Relaxed structures: F-43m TaRuSb(110) on I-42d CuInS2(110)

3 cells of TaRuSb(110) on 2 of CuInS2(110), with [1-1-2] along [1-10]; the film is strained by +4.4% and +3.4% in the plane and −3.8% along its normal. The learned potential PET-MAD placed the film on the substrate, for up to three pairs of terminations. DFT then relaxed up to 6 Å on each side of the interface, with the rest of the substrate held and the rest of the film rigid, and the same atoms of each slab alone.

The interface (24 Cu, 24 In, 33 Ru, 48 S, 33 Sb and 33 Ta atoms), relaxed in r2SCAN+rVV10:
195
Lattice="4.4591 6.3681 0 -9.0945 6.3681 0 0 0 60.48" pbc="T T F"
S 1.046 3.769 7.933
S -1.272 10.137 7.933
S -1.075 0.843 8.056
S -3.393 7.211 8.056
Cu -0.854 2.984 8.733
In -5.427 5.997 8.665
In 1.35 5.997 8.665
Cu -3.172 9.352 8.733
Cu -4.719 3.312 9.915
Cu 2.058 3.312 9.915
S -2.435 3.916 10.002
S -4.753 10.284 10.002
In -9.027 6.399 10.082
In -2.251 6.399 10.082
S -6.765 7.344 10.222
S 0.012 7.344 10.222
S -5.639 4.064 11.907
S 1.138 4.064 11.907
In -1.183 3.179 12.016
Cu -5.688 6.367 12.016
Cu 1.089 6.367 12.016
In -3.501 9.547 12.016
S -3.504 7.072 12.141
S 3.273 7.072 12.141
S -6.908 7.072 13.853
S -0.131 7.072 13.853
Cu 0 0 13.966
In -4.547 3.184 13.966
In 2.229 3.184 13.966
Cu -2.318 6.368 13.966
S -2.231 4.072 14.079
S -4.549 10.441 14.079
S -1.072 0.888 15.797
S -3.39 7.256 15.797
Cu -1.159 3.184 15.91
In -5.706 6.368 15.91
In 1.071 6.368 15.91
Cu -3.477 9.552 15.91
S 1.028 3.888 16.022
S -1.29 10.256 16.022
S -2.36 3.888 17.74
S -4.678 10.256 17.74
In 0 0 17.853
Cu -4.547 3.184 17.853
Cu 2.23 3.184 17.853
In -2.318 6.368 17.853
S -6.778 7.256 17.966
S -0.001 7.257 17.966
S -5.619 4.072 19.684
S 1.157 4.073 19.684
In -1.159 3.184 19.797
Cu -5.706 6.368 19.797
Cu 1.071 6.368 19.797
In -3.477 9.552 19.797
S -3.519 7.072 19.909
S 3.257 7.072 19.909
S -6.908 7.072 21.627
S -0.131 7.072 21.627
Cu 0 0 21.74
In -4.547 3.184 21.74
In 2.23 3.184 21.74
Cu -2.318 6.368 21.74
S -2.231 4.072 21.853
S -4.549 10.441 21.853
S -1.072 0.888 23.571
S -3.39 7.256 23.571
Cu -1.159 3.184 23.683
In -5.706 6.368 23.683
In 1.071 6.368 23.683
Cu -3.477 9.552 23.683
S 1.028 3.888 23.796
S -1.29 10.256 23.796
Cu -4.429 3.15 25.522
S -4.598 10.21 25.489
In -2.309 6.316 25.625
Cu -6.781 9.646 25.588
In -4.653 12.644 25.602
S -2.244 3.813 25.662
S -6.861 7.349 25.688
S -0.011 7.25 25.762
S -5.731 4.163 27.13
In -0.748 3.017 27.547
S 1.378 4.195 27.456
Cu -5.911 6.455 27.575
S -3.635 7.027 27.62
Cu 0.916 6.459 27.708
S 3.206 6.962 27.712
In -3.526 9.656 27.815
In -5.985 9.698 29.122
In -4.414 4.432 29.184
S -7.143 7.125 29.471
Cu -4.696 12.527 29.496
Cu -2.553 6.866 29.567
S -0.303 7.037 29.563
S -1.162 3.661 29.955
S -2.475 10.003 30.459
Sb 3.277 5.033 31.518
Sb -4.228 7.011 31.538
Ru -6.576 8.656 31.532
Ta -7.201 5.863 31.552
Ta -1.275 8.06 31.572
Ta 0.425 3.924 31.68
Ru -4.949 4.33 31.708
Ru 0.985 6.485 31.729
Sb -2.845 2.691 31.792
Sb 1.045 1.662 33.637
Ta -5.035 9.152 33.581
Ru -1.123 3.311 33.696
Ta -3.427 4.925 33.705
Sb -0.539 5.958 33.737
Ta 2.567 6.982 33.701
Ru -2.722 7.547 33.69
Ru -4.241 11.775 33.658
Sb -2.065 10.166 33.776
Ru -6.488 8.605 35.746
Sb -2.733 2.751 35.783
Ta 0.36 3.83 35.776
Ru -4.919 4.371 35.803
Sb 3.285 4.857 35.772
Ta -7.213 5.969 35.772
Ru 1.089 6.476 35.798
Sb -4.297 7.016 35.776
Ta -1.201 8.079 35.795
Sb 1.043 1.693 37.865
Ru -1.15 3.303 37.867
Ta -3.43 4.895 37.869
Sb -0.502 5.938 37.865
Ta 2.574 7.017 37.869
Ru -2.695 7.549 37.867
Ta -4.975 9.14 37.869
Sb -2.047 10.184 37.865
Ru -4.24 11.794 37.867
Sb -2.732 2.754 39.953
Ta 0.345 3.833 39.957
Ru -4.924 4.365 39.955
Sb 3.273 4.877 39.953
Ta -7.205 5.956 39.957
Ru 1.08 6.487 39.955
Sb -4.277 6.999 39.953
Ta -1.2 8.079 39.957
Ru -6.469 8.61 39.955
Sb 1.043 1.693 42.041
Ru -1.15 3.303 42.042
Ta -3.43 4.895 42.045
Sb -0.502 5.938 42.041
Ta 2.574 7.017 42.045
Ru -2.695 7.549 42.042
Ta -4.975 9.14 42.045
Sb -2.047 10.184 42.041
Ru -4.24 11.794 42.042
Sb -2.732 2.754 44.129
Ta 0.345 3.833 44.133
Ru -4.924 4.365 44.13
Sb 3.273 4.877 44.129
Ta -7.205 5.956 44.133
Ru 1.08 6.487 44.13
Sb -4.277 6.999 44.129
Ta -1.2 8.079 44.133
Ru -6.469 8.61 44.13
Sb 1.043 1.693 46.217
Ru -1.15 3.303 46.218
Ta -3.43 4.895 46.221
Sb -0.502 5.938 46.217
Ta 2.574 7.017 46.221
Ru -2.695 7.549 46.218
Ta -4.975 9.14 46.221
Sb -2.047 10.184 46.217
Ru -4.24 11.794 46.218
Sb -2.726 2.756 48.323
Ta 0.359 3.84 48.272
Ru -4.922 4.366 48.282
Sb 3.279 4.879 48.323
Ta -7.19 5.962 48.272
Ru 1.082 6.489 48.282
Sb -4.271 7.002 48.323
Ta -1.186 8.085 48.272
Ru -6.468 8.611 48.282
Sb 1.012 1.681 50.312
Sb -0.533 5.926 50.312
Sb -2.078 10.171 50.312
Ru -1.102 3.32 50.39
Ta -3.455 4.886 50.447
Ta 2.549 7.009 50.447
Ru -2.647 7.565 50.39
Ta -5 9.131 50.447
Ru -4.192 11.811 50.39
Ta 0.4 3.855 52.31
Ru -5 4.34 52.305
Ta -7.15 5.978 52.31
Ru 1.005 6.463 52.305
Ta -1.145 8.1 52.31
Ru -6.545 8.585 52.305
Sb -2.686 2.774 52.591
Sb 3.318 4.897 52.591
Sb -4.231 7.019 52.591

The strained slab of F-43m TaRuSb(110) alone (33 Ru, 33 Sb and 33 Ta atoms), relaxed in r2SCAN+rVV10:
99
Lattice="4.4591 6.3681 0 -9.0945 6.3681 0 0 0 34.56" pbc="T T F"
Sb -2.559 2.793 6.661
Sb -4.088 7.042 6.66
Sb -5.629 11.29 6.658
Ta 0.416 3.845 7.007
Ru -4.971 4.332 6.995
Ta -7.143 5.965 7.006
Ru 1.04 6.453 6.996
Ta -1.144 8.088 7.006
Ru -6.509 8.58 6.996
Ru -1.078 3.299 8.923
Ta -3.453 4.864 8.86
Ta 2.555 6.981 8.861
Ru -2.624 7.546 8.929
Ta -4.995 9.109 8.863
Ru -4.168 11.79 8.929
Sb 1.04 1.666 8.996
Sb -0.506 5.912 8.995
Sb -2.05 10.158 8.998
Sb -2.704 2.737 11.007
Ta 0.391 3.828 11.048
Ru -4.9 4.346 11.046
Sb 3.299 4.859 11.01
Ru 1.103 6.468 11.045
Sb -4.251 6.982 11.01
Ru -6.447 8.592 11.046
Ta -7.158 5.951 11.051
Ta -1.154 8.074 11.05
Sb 1.067 1.677 13.114
Ru -1.126 3.287 13.115
Ta -3.406 4.879 13.118
Sb -0.478 5.922 13.114
Ta 2.598 7.001 13.118
Ru -2.671 7.533 13.115
Ta -4.951 9.124 13.118
Sb -2.023 10.168 13.114
Ru -4.216 11.778 13.115
Sb -2.707 2.738 15.202
Ta 0.369 3.817 15.206
Ru -4.9 4.349 15.203
Sb 3.297 4.861 15.202
Ta -7.181 5.94 15.206
Ru 1.104 6.471 15.203
Sb -4.253 6.983 15.202
Ta -1.176 8.063 15.206
Ru -6.445 8.594 15.203
Sb 1.067 1.677 17.29
Ru -1.126 3.287 17.291
Ta -3.406 4.879 17.294
Sb -0.478 5.922 17.29
Ta 2.598 7.001 17.294
Ru -2.671 7.533 17.291
Ta -4.951 9.124 17.294
Sb -2.023 10.168 17.29
Ru -4.216 11.778 17.291
Sb -2.707 2.738 19.378
Ta 0.369 3.817 19.382
Ru -4.9 4.349 19.379
Sb 3.297 4.861 19.378
Ta -7.181 5.94 19.382
Ru 1.104 6.471 19.379
Sb -4.253 6.983 19.378
Ta -1.176 8.063 19.382
Ru -6.445 8.594 19.379
Sb 1.067 1.677 21.466
Ru -1.126 3.287 21.467
Ta -3.406 4.879 21.47
Sb -0.478 5.922 21.466
Ta 2.598 7.001 21.47
Ru -2.671 7.533 21.467
Ta -4.951 9.124 21.47
Sb -2.023 10.168 21.466
Ru -4.216 11.778 21.467
Ta 0.383 3.824 23.521
Ru -4.898 4.35 23.531
Ta -7.166 5.946 23.521
Ru 1.106 6.473 23.531
Ta -1.162 8.069 23.521
Ru -6.443 8.595 23.531
Sb -2.702 2.74 23.572
Sb 3.303 4.863 23.572
Sb -4.247 6.986 23.572
Sb 1.036 1.665 25.561
Ru -1.078 3.304 25.639
Sb -0.509 5.91 25.561
Ru -2.623 7.549 25.639
Sb -2.054 10.156 25.561
Ru -4.168 11.795 25.639
Ta -3.431 4.87 25.696
Ta 2.573 6.993 25.696
Ta -4.976 9.115 25.696
Ta 0.424 3.839 27.558
Ru -4.976 4.324 27.554
Ta -7.125 5.962 27.558
Ru 1.029 6.447 27.554
Ta -1.121 8.084 27.558
Ru -6.521 8.569 27.554
Sb -2.662 2.758 27.84
Sb 3.342 4.881 27.84
Sb -4.207 7.003 27.84
